Relaxed structures from a DFT study of these cases:
- WF6 adsorbed on amorphous Si3N4 with 4.3 NH2 and 4.3 NH per nm²
- the reaction WF6 → WF5* + F* (opening one of the surface's Si-N bonds) on amorphous Si3N4 with 4.3 NH2 and 4.3 NH per nm²
- the reaction N-H* + WF6 → N-WF5* + HF on amorphous Si3N4 with 4.3 NH2 and 4.3 NH per nm²

They can include metastable forms and reference structures, such as a clean host or a free molecule. Learned potentials proposed many of the starting structures, and made any amorphous part.

A slab (F6H28N46Si31W), relaxed in r2SCAN+rVV10 with the first 39 atoms held:
112
Lattice="10.7284 0 0 0.5929 10.8538 0 0 0 27.5" pbc="T T F"
H 2.188 4.547 6
H 5.754 2.33 6.18
H 10.494 4.26 6.169
H 3.997 7.335 6.398
H 6.981 8.052 6.418
H 3.483 2.948 6.589
H 6.258 10.457 6.727
H 5.228 4.858 6.786
Si 1.007 4.578 6.898
H 1.956 8.568 7.009
H 10.335 1.802 7.178
N 3.734 6.919 7.282
Si 5.192 1.868 7.478
N 3.711 2.662 7.536
N 8.811 6.255 7.483
H 2.967 10.382 7.474
N 5.474 0.144 7.553
H 8.732 0.884 7.606
H 11.187 8.916 7.608
N 0.959 6.191 7.706
Si 7.428 7.49 7.714
N 8.138 0.096 7.828
Si 4.791 5.75 7.882
Si 2.231 7.385 7.867
N 10.335 8.554 8.019
N 1.193 3.546 8.276
Si 10.277 6.88 8.401
N 3.258 10.443 8.433
Si 10.619 2.415 8.501
N 6.178 6.616 8.522
Si 6.696 0.455 8.708
N 6.376 2.136 8.84
Si 2.89 3.427 8.774
Si 9.291 9.658 8.783
Si 8.696 4.95 8.914
N 7.897 8.588 8.904
N 9.094 3.269 8.985
N 3.942 4.813 9.137
N 2.371 7.853 9.543
Si 2.254 0.802 9.606
N 0.536 1.127 9.574
Si 3.468 9.265 9.644
Si 7.496 3.032 9.833
N 9.795 5.963 9.778
N 7.273 4.739 9.885
N 3.086 2.257 9.981
N 4.971 8.653 10.016
Si 6.641 8.914 10.044
Si 6.431 6.201 10.214
N 7.122 10.53 10.343
N 9.683 10.459 10.336
Si 3.914 5.109 10.82
N 3.388 10.584 10.833
Si 10.562 0.203 10.927
Si 1.945 7.088 11.103
N 7.052 7.584 11.086
N 5.016 6.288 11.232
N 2.284 5.358 11.26
Si 10.008 5.769 11.437
N 7.789 2.472 11.458
Si 8.433 10.323 11.521
Si 3.668 2.459 11.593
N 4.628 3.809 11.599
Si 4.686 7.933 11.619
N 11.084 7.073 11.733
N 10.498 4.135 11.806
N 1.027 9.691 11.766
N 4.75 1.274 12.196
N 10.464 1.373 12.249
N 3.031 7.956 12.153
Si 4.419 10.703 12.212
Si 9.416 2.793 12.263
Si 1.423 4.28 12.348
N 8.937 8.864 12.4
Si 6.458 1.781 12.545
N 2.206 2.731 12.513
H 5.098 4.01 12.479
N 8.695 6.018 12.5
Si 10.626 8.582 12.458
Si 7.894 7.511 12.563
N 5.276 9.276 12.557
N 7.398 0.402 12.896
Si 1.243 1.457 13.107
Si 2.205 9.206 13.122
H 8.591 5.345 13.249
N 2.334 0.048 13.364
H 5.573 9.113 13.51
H 7.838 10.689 13.719
N 6.183 2.885 13.818
N 9.079 3.195 13.92
N 0.764 8.706 13.937
N 1.349 4.832 13.997
N 7.008 7.574 14.035
H 0.953 5.759 14.118
H 6.954 3.401 14.213
H 9.86 3.666 14.366
H 6.523 6.759 14.379
H 8.732 2.454 14.515
H 5.447 2.663 14.475
H 2.242 4.818 14.478
F 3.227 8.962 14.593
H 7.354 8.128 14.802
H 0.753 8.172 14.79
N 1.075 1.64 14.865
F 5.107 10.605 14.926
F 3.56 1.843 15.009
H 1.272 2.575 15.213
H 0.223 1.289 15.286
W 2.755 0.182 15.499
F 1.693 10.278 15.933
F 3.939 9.886 16.836
F 2.474 1.253 17.007

A slab (F6H28N46Si31W), relaxed in r2SCAN+rVV10 with the first 39 atoms held:
112
Lattice="10.7284 0 0 0.5929 10.8538 0 0 0 27.5" pbc="T T F"
H 2.188 4.547 6
H 5.754 2.33 6.18
H 10.494 4.26 6.169
H 3.997 7.335 6.398
H 6.981 8.052 6.418
H 3.483 2.948 6.589
H 6.258 10.457 6.727
H 5.228 4.858 6.786
Si 1.007 4.578 6.898
H 1.956 8.568 7.009
H 10.335 1.802 7.178
N 3.734 6.919 7.282
Si 5.192 1.868 7.478
N 3.711 2.662 7.536
N 8.811 6.255 7.483
H 2.967 10.382 7.474
N 5.474 0.144 7.553
H 8.732 0.884 7.606
H 11.187 8.916 7.608
N 0.959 6.191 7.706
Si 7.428 7.49 7.714
N 8.138 0.096 7.828
Si 4.791 5.75 7.882
Si 2.231 7.385 7.867
N 10.335 8.554 8.019
N 1.193 3.546 8.276
Si 10.277 6.88 8.401
N 3.258 10.443 8.433
Si 10.619 2.415 8.501
N 6.178 6.616 8.522
Si 6.696 0.455 8.708
N 6.376 2.136 8.84
Si 2.89 3.427 8.774
Si 9.291 9.658 8.783
Si 8.696 4.95 8.914
N 7.897 8.588 8.904
N 9.094 3.269 8.985
N 3.942 4.813 9.137
N 2.371 7.853 9.543
Si 2.26 0.792 9.613
N 0.54 1.141 9.561
Si 3.487 9.262 9.631
Si 7.493 3.031 9.841
N 9.81 5.955 9.792
N 7.276 4.744 9.892
N 3.082 2.255 9.985
N 4.979 8.627 10.003
Si 6.638 8.917 10.042
Si 6.426 6.205 10.216
N 7.1 10.531 10.341
N 9.641 10.528 10.313
Si 3.937 5.095 10.822
N 3.426 10.561 10.806
Si 10.524 0.268 10.894
Si 1.965 7.085 11.111
N 7.039 7.59 11.1
N 5.013 6.29 11.24
N 2.314 5.355 11.301
N 7.789 2.466 11.463
Si 10.032 5.757 11.459
Si 8.42 10.338 11.509
Si 3.679 2.442 11.596
N 4.67 3.778 11.559
Si 4.698 7.947 11.623
N 0.966 9.677 11.59
N 0.386 7.053 11.783
N 10.534 4.129 11.877
N 3.03 8.005 12.148
N 4.745 1.262 12.23
N 10.49 1.361 12.266
Si 9.421 2.761 12.293
Si 1.48 4.236 12.34
Si 4.376 10.706 12.264
Si 10.63 8.592 12.425
N 8.953 8.862 12.364
N 2.239 2.704 12.544
H 5.082 4.017 12.455
N 8.725 6.029 12.524
Si 6.447 1.774 12.551
Si 7.906 7.513 12.557
N 5.26 9.281 12.589
Si 2.133 9.382 12.842
N 7.386 0.39 12.895
Si 1.281 1.413 13.219
H 8.566 5.32 13.232
N 2.937 10.846 13.309
H 5.756 9.122 13.461
H 7.869 10.681 13.726
N 6.171 2.829 13.86
N 8.969 3.18 13.915
F 4.018 5.39 13.867
N 0.834 8.863 13.869
N 1.483 4.909 14.048
N 7.023 7.65 14.036
H 0.96 5.785 14.063
H 6.821 3.522 14.19
H 6.31 6.968 14.268
H 8.413 2.47 14.38
H 5.304 2.784 14.371
H 9.803 3.287 14.484
H 0.935 4.233 14.589
H 0.935 8.249 14.661
N 0.804 1.93 14.801
H 7.579 7.828 14.861
F 3.351 3.44 15.134
H 0.088 1.348 15.221
H 1.586 1.979 15.446
F 2.33 6.922 15.428
W 3.19 5.267 15.538
F 4.612 6.448 15.866
F 1.658 4.896 16.555
F 3.948 4.622 17.108

A slab (F6H28N46Si31W), relaxed in r2SCAN+rVV10 with the first 39 atoms held:
112
Lattice="10.7284 0 0 0.5929 10.8538 0 0 0 27.5" pbc="T T F"
H 2.188 4.547 6
H 5.754 2.33 6.18
H 10.494 4.26 6.169
H 3.997 7.335 6.398
H 6.981 8.052 6.418
H 3.483 2.948 6.589
H 6.258 10.457 6.727
H 5.228 4.858 6.786
Si 1.007 4.578 6.898
H 1.956 8.568 7.009
H 10.335 1.802 7.178
N 3.734 6.919 7.282
Si 5.192 1.868 7.478
N 3.711 2.662 7.536
N 8.811 6.255 7.483
H 2.967 10.382 7.474
N 5.474 0.144 7.553
H 8.732 0.884 7.606
H 11.187 8.916 7.608
N 0.959 6.191 7.706
Si 7.428 7.49 7.714
N 8.138 0.096 7.828
Si 4.791 5.75 7.882
Si 2.231 7.385 7.867
N 10.335 8.554 8.019
N 1.193 3.546 8.276
Si 10.277 6.88 8.401
N 3.258 10.443 8.433
Si 10.619 2.415 8.501
N 6.178 6.616 8.522
Si 6.696 0.455 8.708
N 6.376 2.136 8.84
Si 2.89 3.427 8.774
Si 9.291 9.658 8.783
Si 8.696 4.95 8.914
N 7.897 8.588 8.904
N 9.094 3.269 8.985
N 3.942 4.813 9.137
N 2.371 7.853 9.543
Si 2.259 0.793 9.614
N 0.538 1.14 9.561
Si 3.487 9.263 9.632
Si 7.494 3.031 9.841
N 9.812 5.954 9.791
N 7.275 4.743 9.89
N 3.08 2.259 9.99
N 4.979 8.629 10.004
Si 6.638 8.916 10.042
Si 6.426 6.204 10.214
N 7.099 10.53 10.342
N 9.639 10.522 10.316
Si 3.933 5.1 10.821
N 3.424 10.562 10.807
Si 10.521 0.267 10.896
Si 1.961 7.087 11.108
N 7.045 7.587 11.095
N 5.013 6.293 11.235
N 2.309 5.357 11.295
N 7.786 2.469 11.464
Si 10.033 5.754 11.458
Si 8.417 10.336 11.511
Si 3.675 2.443 11.603
N 4.653 3.789 11.581
Si 4.695 7.948 11.622
N 0.961 9.678 11.597
N 11.111 7.055 11.783
N 10.537 4.127 11.879
N 3.026 8.009 12.141
N 4.744 1.263 12.229
N 10.487 1.361 12.265
Si 9.418 2.761 12.297
Si 1.48 4.235 12.339
Si 4.374 10.706 12.264
Si 10.626 8.591 12.431
N 8.946 8.861 12.377
H 5.07 4.03 12.474
N 8.721 6.019 12.517
Si 6.445 1.777 12.552
N 2.236 2.703 12.555
Si 7.906 7.504 12.554
N 5.262 9.28 12.589
Si 2.132 9.38 12.844
N 7.383 0.391 12.894
Si 1.276 1.411 13.224
H 8.585 5.317 13.238
N 2.936 10.844 13.311
H 5.725 9.107 13.476
H 7.878 10.691 13.732
N 6.171 2.828 13.864
N 8.975 3.19 13.917
F 3.971 5.681 13.87
N 0.836 8.856 13.874
N 1.511 4.964 14.026
H 1.12 5.905 13.95
N 7.006 7.602 14.031
H 6.791 3.556 14.175
H 6.391 6.826 14.249
H 8.371 2.516 14.376
H 5.305 2.792 14.377
H 9.817 3.231 14.486
H 0.856 4.419 14.587
H 0.938 8.249 14.672
N 0.78 1.918 14.799
H 7.558 7.811 14.853
H 0.087 1.312 15.224
F 3.309 3.396 15.181
F 2.516 6.951 15.338
H 1.549 2.028 15.448
W 3.231 5.234 15.529
F 5.065 4.898 15.778
F 1.739 4.661 16.512
F 3.594 5.946 17.206

A slab (F6H28N46Si31W), relaxed in r2SCAN+rVV10 with the first 39 atoms held:
112
Lattice="10.7284 0 0 0.5929 10.8538 0 0 0 27.5" pbc="T T F"
H 2.188 4.547 6
H 5.754 2.33 6.18
H 10.494 4.26 6.169
H 3.997 7.335 6.398
H 6.981 8.052 6.418
H 3.483 2.948 6.589
H 6.258 10.457 6.727
H 5.228 4.858 6.786
Si 1.007 4.578 6.898
H 1.956 8.568 7.009
H 10.335 1.802 7.178
N 3.734 6.919 7.282
Si 5.192 1.868 7.478
N 3.711 2.662 7.536
N 8.811 6.255 7.483
H 2.967 10.382 7.474
N 5.474 0.144 7.553
H 8.732 0.884 7.606
H 11.187 8.916 7.608
N 0.959 6.191 7.706
Si 7.428 7.49 7.714
N 8.138 0.096 7.828
Si 4.791 5.75 7.882
Si 2.231 7.385 7.867
N 10.335 8.554 8.019
N 1.193 3.546 8.276
Si 10.277 6.88 8.401
N 3.258 10.443 8.433
Si 10.619 2.415 8.501
N 6.178 6.616 8.522
Si 6.696 0.455 8.708
N 6.376 2.136 8.84
Si 2.89 3.427 8.774
Si 9.291 9.658 8.783
Si 8.696 4.95 8.914
N 7.897 8.588 8.904
N 9.094 3.269 8.985
N 3.942 4.813 9.137
N 2.371 7.853 9.543
Si 2.253 0.803 9.605
N 0.536 1.127 9.574
Si 3.467 9.265 9.646
Si 7.496 3.033 9.833
N 9.795 5.963 9.778
N 7.272 4.739 9.884
N 3.086 2.256 9.981
N 4.971 8.657 10.023
Si 6.643 8.913 10.045
Si 6.431 6.202 10.214
N 7.121 10.529 10.343
N 9.682 10.459 10.337
Si 3.914 5.11 10.82
N 3.385 10.584 10.834
Si 10.561 0.202 10.927
Si 1.944 7.088 11.104
N 7.055 7.583 11.084
N 5.016 6.288 11.231
N 2.284 5.359 11.261
Si 10.006 5.769 11.437
N 7.789 2.473 11.458
Si 8.432 10.322 11.521
Si 3.667 2.46 11.593
N 4.628 3.809 11.599
Si 4.687 7.932 11.625
N 11.081 7.074 11.734
N 10.497 4.136 11.807
N 1.025 9.69 11.768
N 4.749 1.273 12.195
N 10.464 1.373 12.249
N 3.03 7.956 12.155
Si 4.418 10.703 12.211
Si 9.415 2.793 12.263
Si 1.422 4.28 12.349
N 8.932 8.864 12.402
Si 6.457 1.781 12.545
N 2.206 2.732 12.514
H 5.096 4.011 12.479
N 8.689 6.014 12.499
Si 10.622 8.582 12.46
Si 7.89 7.508 12.566
N 5.277 9.275 12.565
N 7.4 0.404 12.895
Si 1.243 1.457 13.107
Si 2.202 9.206 13.122
H 8.599 5.346 13.254
N 2.334 0.047 13.365
H 5.513 9.112 13.534
H 7.845 10.694 13.72
N 6.182 2.885 13.818
N 9.08 3.192 13.921
N 0.761 8.707 13.938
N 1.347 4.832 13.998
N 7.007 7.542 14.037
H 0.946 5.756 14.118
H 6.956 3.398 14.214
H 9.862 3.662 14.368
H 6.619 6.697 14.427
H 8.735 2.45 14.516
H 5.447 2.663 14.475
H 2.242 4.826 14.477
F 3.225 8.963 14.596
H 0.747 8.177 14.794
H 7.233 8.201 14.765
N 1.076 1.641 14.864
F 5.106 10.6 14.932
F 3.562 1.841 15.011
H 1.274 2.576 15.212
H 0.223 1.292 15.286
W 2.751 0.182 15.501
F 1.689 10.279 15.932
F 3.933 9.887 16.841
F 2.47 1.255 17.007

A slab (F6H28N46Si31W), relaxed in r2SCAN+rVV10 with the first 39 atoms held:
112
Lattice="10.7284 0 0 0.5929 10.8538 0 0 0 27.5" pbc="T T F"
H 2.188 4.547 6
H 5.754 2.33 6.18
H 10.494 4.26 6.169
H 3.997 7.335 6.398
H 6.981 8.052 6.418
H 3.483 2.948 6.589
H 6.258 10.457 6.727
H 5.228 4.858 6.786
Si 1.007 4.578 6.898
H 1.956 8.568 7.009
H 10.335 1.802 7.178
N 3.734 6.919 7.282
Si 5.192 1.868 7.478
N 3.711 2.662 7.536
N 8.811 6.255 7.483
H 2.967 10.382 7.474
N 5.474 0.144 7.553
H 8.732 0.884 7.606
H 11.187 8.916 7.608
N 0.959 6.191 7.706
Si 7.428 7.49 7.714
N 8.138 0.096 7.828
Si 4.791 5.75 7.882
Si 2.231 7.385 7.867
N 10.335 8.554 8.019
N 1.193 3.546 8.276
Si 10.277 6.88 8.401
N 3.258 10.443 8.433
Si 10.619 2.415 8.501
N 6.178 6.616 8.522
Si 6.696 0.455 8.708
N 6.376 2.136 8.84
Si 2.89 3.427 8.774
Si 9.291 9.658 8.783
Si 8.696 4.95 8.914
N 7.897 8.588 8.904
N 9.094 3.269 8.985
N 3.942 4.813 9.137
N 2.371 7.853 9.543
Si 2.254 0.792 9.619
N 0.533 1.134 9.564
Si 3.487 9.261 9.626
Si 7.494 3.031 9.842
N 9.804 5.947 9.784
N 7.273 4.743 9.888
N 3.077 2.254 9.991
N 4.981 8.632 9.996
Si 6.64 8.922 10.039
Si 6.428 6.203 10.218
N 7.105 10.534 10.345
N 9.651 10.506 10.324
Si 3.929 5.092 10.822
N 3.402 10.548 10.816
Si 10.513 0.291 10.916
Si 1.969 7.058 11.083
N 7.025 7.6 11.108
N 5.013 6.285 11.247
N 2.309 5.346 11.282
N 7.78 2.47 11.463
Si 10.031 5.75 11.453
Si 8.42 10.335 11.518
Si 3.653 2.452 11.614
N 4.648 3.786 11.583
Si 4.716 7.948 11.612
N 11.099 7.085 11.678
N 0.929 9.718 11.701
N 10.524 4.133 11.881
N 3.032 7.987 12.127
N 4.728 1.267 12.237
N 10.483 1.384 12.271
Si 9.42 2.783 12.302
Si 4.361 10.711 12.276
Si 1.459 4.283 12.411
Si 10.609 8.553 12.384
N 8.949 8.861 12.382
Si 6.44 1.773 12.547
H 5.111 3.994 12.465
N 8.72 6.033 12.509
N 2.232 2.717 12.571
Si 7.899 7.51 12.567
N 5.236 9.281 12.599
Si 2.169 9.356 12.823
N 7.362 0.38 12.893
Si 1.266 1.438 13.243
H 8.633 5.372 13.273
N 2.909 10.834 13.324
H 5.77 9.126 13.45
N 6.172 2.88 13.824
H 7.979 10.733 13.768
N 8.981 3.163 13.938
N 1.479 5.166 13.901
N 0.937 8.519 13.898
N 6.985 7.621 14.026
H 1.206 7.541 14.052
H 6.931 3.423 14.208
H 2.391 5.503 14.186
H 6.322 6.879 14.211
H 8.561 2.372 14.418
H 5.425 2.697 14.475
H 9.833 3.358 14.459
H 1.037 4.737 14.704
F 10.356 10.445 14.72
N 0.833 1.98 14.817
H 7.558 7.763 14.849
H 0.173 1.41 15.331
F 9.519 8.238 15.313
H 1.638 2.132 15.414
W 11.054 9.156 15.923
F 2.11 9.672 15.912
F 1.145 7.479 16.172
F 10.98 10.743 16.933
F 10.316 8.608 17.539

A slab (F6H28N46Si31W), relaxed in r2SCAN+rVV10 with the first 39 atoms held:
112
Lattice="10.7284 0 0 0.5929 10.8538 0 0 0 27.5" pbc="T T F"
H 2.188 4.547 6
H 5.754 2.33 6.18
H 10.494 4.26 6.169
H 3.997 7.335 6.398
H 6.981 8.052 6.418
H 3.483 2.948 6.589
H 6.258 10.457 6.727
H 5.228 4.858 6.786
Si 1.007 4.578 6.898
H 1.956 8.568 7.009
H 10.335 1.802 7.178
N 3.734 6.919 7.282
Si 5.192 1.868 7.478
N 3.711 2.662 7.536
N 8.811 6.255 7.483
H 2.967 10.382 7.474
N 5.474 0.144 7.553
H 8.732 0.884 7.606
H 11.187 8.916 7.608
N 0.959 6.191 7.706
Si 7.428 7.49 7.714
N 8.138 0.096 7.828
Si 4.791 5.75 7.882
Si 2.231 7.385 7.867
N 10.335 8.554 8.019
N 1.193 3.546 8.276
Si 10.277 6.88 8.401
N 3.258 10.443 8.433
Si 10.619 2.415 8.501
N 6.178 6.616 8.522
Si 6.696 0.455 8.708
N 6.376 2.136 8.84
Si 2.89 3.427 8.774
Si 9.291 9.658 8.783
Si 8.696 4.95 8.914
N 7.897 8.588 8.904
N 9.094 3.269 8.985
N 3.942 4.813 9.137
N 2.371 7.853 9.543
Si 2.264 0.796 9.616
N 0.542 1.138 9.562
Si 3.483 9.258 9.627
Si 7.495 3.029 9.839
N 9.8 5.963 9.786
N 7.272 4.742 9.889
N 3.079 2.261 9.997
N 4.981 8.625 9.997
Si 6.642 8.918 10.042
Si 6.424 6.2 10.219
N 7.103 10.531 10.344
N 9.646 10.525 10.313
Si 3.918 5.096 10.824
N 3.433 10.556 10.805
Si 10.527 0.268 10.899
Si 1.964 7.068 11.103
N 7.035 7.591 11.102
N 5.01 6.286 11.24
N 2.293 5.346 11.27
Si 10.037 5.741 11.447
N 7.784 2.46 11.458
Si 8.427 10.342 11.51
Si 3.655 2.451 11.623
N 4.636 3.794 11.598
Si 4.701 7.943 11.62
N 0.968 9.681 11.607
N 10.523 4.106 11.81
N 11.11 7.053 11.757
N 3.034 7.996 12.139
N 4.741 1.268 12.237
N 10.481 1.354 12.272
Si 9.432 2.772 12.274
Si 4.379 10.706 12.265
Si 1.456 4.259 12.387
Si 10.641 8.576 12.42
N 8.966 8.866 12.363
Si 6.448 1.776 12.545
H 5.075 4.026 12.484
N 8.73 6.025 12.514
Si 7.927 7.514 12.543
N 2.224 2.701 12.58
N 5.259 9.276 12.589
Si 2.145 9.368 12.839
N 7.382 0.389 12.898
Si 1.271 1.404 13.228
H 8.579 5.324 13.231
N 2.942 10.834 13.31
H 5.793 9.125 13.439
H 7.857 10.673 13.724
N 6.178 2.86 13.839
N 9.002 3.202 13.903
N 0.861 8.813 13.874
N 1.541 4.975 13.951
N 7.049 7.664 14.029
H 1.157 5.903 14.057
H 6.896 3.452 14.225
H 6.369 6.94 14.223
H 8.56 2.446 14.414
H 5.38 2.723 14.439
H 9.848 3.432 14.418
F 4.476 5.879 14.421
H 0.97 8.154 14.631
H 1.274 4.379 14.724
N 0.801 1.853 14.833
H 7.625 7.794 14.851
H 10.794 1.273 15.219
H 1.583 1.828 15.478
F 3.59 3.911 15.94
F 5.997 4.839 16.234
W 4.302 5.587 16.232
F 2.642 6.382 16.269
F 5.083 7.229 16.548
F 4.193 5.296 18.05

A slab (H28N46Si31), relaxed in r2SCAN+rVV10 with the first 39 atoms held:
105
Lattice="10.7284 0 0 0.5929 10.8538 0 0 0 27.5" pbc="T T F"
H 2.188 4.547 6
H 5.754 2.33 6.18
H 10.494 4.26 6.169
H 3.997 7.335 6.398
H 6.981 8.052 6.418
H 3.483 2.948 6.589
H 6.258 10.457 6.727
H 5.228 4.858 6.786
Si 1.007 4.578 6.898
H 1.956 8.568 7.009
H 10.335 1.802 7.178
N 3.734 6.919 7.282
Si 5.192 1.868 7.478
N 3.711 2.662 7.536
N 8.811 6.255 7.483
H 2.967 10.382 7.474
N 5.474 0.144 7.553
H 8.732 0.884 7.606
H 11.187 8.916 7.608
N 0.959 6.191 7.706
Si 7.428 7.49 7.714
N 8.138 0.096 7.828
Si 4.791 5.75 7.882
Si 2.231 7.385 7.867
N 10.335 8.554 8.019
N 1.193 3.546 8.276
Si 10.277 6.88 8.401
N 3.258 10.443 8.433
Si 10.619 2.415 8.501
N 6.178 6.616 8.522
Si 6.696 0.455 8.708
N 6.376 2.136 8.84
Si 2.89 3.427 8.774
Si 9.291 9.658 8.783
Si 8.696 4.95 8.914
N 7.897 8.588 8.904
N 9.094 3.269 8.985
N 3.942 4.813 9.137
N 2.371 7.853 9.543
Si 2.262 0.795 9.617
N 0.54 1.137 9.561
Si 3.485 9.262 9.629
Si 7.499 3.027 9.839
N 9.797 5.968 9.783
N 7.276 4.739 9.895
N 3.079 2.261 9.998
N 4.979 8.626 10.001
Si 6.639 8.917 10.04
Si 6.424 6.198 10.215
N 7.103 10.53 10.345
N 9.648 10.523 10.317
Si 3.923 5.091 10.825
N 3.427 10.559 10.808
Si 10.532 0.27 10.905
Si 1.963 7.063 11.103
N 7.038 7.587 11.096
N 5.013 6.282 11.249
N 2.299 5.338 11.285
Si 10.028 5.744 11.438
N 7.795 2.452 11.458
Si 8.426 10.34 11.509
Si 3.657 2.449 11.623
N 4.643 3.788 11.594
Si 4.7 7.943 11.614
N 0.962 9.673 11.608
N 10.511 4.111 11.788
N 11.107 7.046 11.761
N 3.033 7.984 12.145
N 4.74 1.268 12.246
N 10.505 1.355 12.278
Si 9.448 2.757 12.273
Si 4.376 10.703 12.266
Si 1.428 4.239 12.369
Si 10.634 8.572 12.421
N 8.957 8.861 12.374
Si 6.455 1.772 12.543
H 5.111 4.003 12.471
N 8.729 6.025 12.514
Si 7.916 7.51 12.541
N 2.225 2.709 12.579
N 5.265 9.275 12.584
Si 2.141 9.359 12.834
N 7.39 0.388 12.901
H 8.532 5.307 13.2
Si 1.307 1.399 13.276
N 2.941 10.812 13.317
H 5.735 9.109 13.467
H 7.858 10.668 13.723
N 6.213 2.892 13.819
N 9.063 3.216 13.911
N 0.858 8.803 13.875
N 1.297 4.84 14
N 7.037 7.624 14.038
H 0.976 5.798 14.07
H 7.023 3.361 14.203
H 9.846 3.73 14.307
H 6.443 6.836 14.272
H 8.861 2.431 14.52
H 5.487 2.697 14.491
H 2.14 4.738 14.551
H 0.969 8.125 14.614
H 7.626 7.824 14.835
N 1.024 1.741 14.925
H 0.674 2.643 15.204
H 0.679 0.997 15.512

A slab (H28N46Si31), relaxed in r2SCAN+rVV10 with the first 39 atoms held:
105
Lattice="10.7284 0 0 0.5929 10.8538 0 0 0 27.5" pbc="T T F"
H 2.188 4.547 6
H 5.754 2.33 6.18
H 10.494 4.26 6.169
H 3.997 7.335 6.398
H 6.981 8.052 6.418
H 3.483 2.948 6.589
H 6.258 10.457 6.727
H 5.228 4.858 6.786
Si 1.007 4.578 6.898
H 1.956 8.568 7.009
H 10.335 1.802 7.178
N 3.734 6.919 7.282
Si 5.192 1.868 7.478
N 3.711 2.662 7.536
N 8.811 6.255 7.483
H 2.967 10.382 7.474
N 5.474 0.144 7.553
H 8.732 0.884 7.606
H 11.187 8.916 7.608
N 0.959 6.191 7.706
Si 7.428 7.49 7.714
N 8.138 0.096 7.828
Si 4.791 5.75 7.882
Si 2.231 7.385 7.867
N 10.335 8.554 8.019
N 1.193 3.546 8.276
Si 10.277 6.88 8.401
N 3.258 10.443 8.433
Si 10.619 2.415 8.501
N 6.178 6.616 8.522
Si 6.696 0.455 8.708
N 6.376 2.136 8.84
Si 2.89 3.427 8.774
Si 9.291 9.658 8.783
Si 8.696 4.95 8.914
N 7.897 8.588 8.904
N 9.094 3.269 8.985
N 3.942 4.813 9.137
N 2.371 7.853 9.543
Si 2.26 0.795 9.617
N 0.538 1.136 9.561
Si 3.486 9.261 9.628
Si 7.497 3.029 9.837
N 9.8 5.961 9.785
N 7.273 4.739 9.889
N 3.072 2.263 10.001
N 4.979 8.625 9.999
Si 6.639 8.916 10.039
Si 6.425 6.198 10.215
N 7.101 10.53 10.345
N 9.644 10.518 10.316
Si 3.917 5.097 10.823
N 3.428 10.558 10.807
Si 10.524 0.267 10.898
Si 1.961 7.069 11.098
N 7.038 7.588 11.096
N 5.013 6.282 11.248
N 2.292 5.347 11.271
Si 10.039 5.743 11.446
N 7.79 2.459 11.457
Si 8.423 10.338 11.511
Si 3.647 2.448 11.628
N 4.625 3.793 11.602
Si 4.701 7.942 11.614
N 0.965 9.683 11.614
N 10.532 4.111 11.813
N 11.107 7.058 11.751
N 3.033 7.987 12.147
N 4.74 1.27 12.244
N 10.478 1.355 12.269
Si 9.439 2.778 12.274
Si 4.38 10.704 12.261
Si 1.456 4.262 12.396
Si 10.636 8.575 12.421
N 8.957 8.864 12.376
Si 6.452 1.778 12.537
H 5.093 4.014 12.475
N 8.72 6.016 12.501
Si 7.921 7.505 12.539
N 2.218 2.695 12.594
N 5.265 9.275 12.584
Si 2.143 9.364 12.842
N 7.385 0.392 12.9
Si 1.264 1.389 13.233
H 8.612 5.339 13.247
N 2.948 10.826 13.316
H 5.757 9.113 13.456
H 7.84 10.668 13.717
N 6.204 2.889 13.817
N 9.033 3.221 13.908
N 0.859 8.804 13.876
N 1.461 4.992 13.96
H 1.752 5.955 14.031
N 7.039 7.627 14.035
H 6.969 3.44 14.177
H 6.42 6.854 14.253
H 9.865 3.558 14.384
H 8.662 2.455 14.459
H 5.443 2.746 14.46
H 0.951 8.113 14.606
H 1.802 4.438 14.731
N 0.776 1.773 14.846
H 7.632 7.794 14.838
H 10.674 1.274 15.14
H 1.503 1.579 15.524
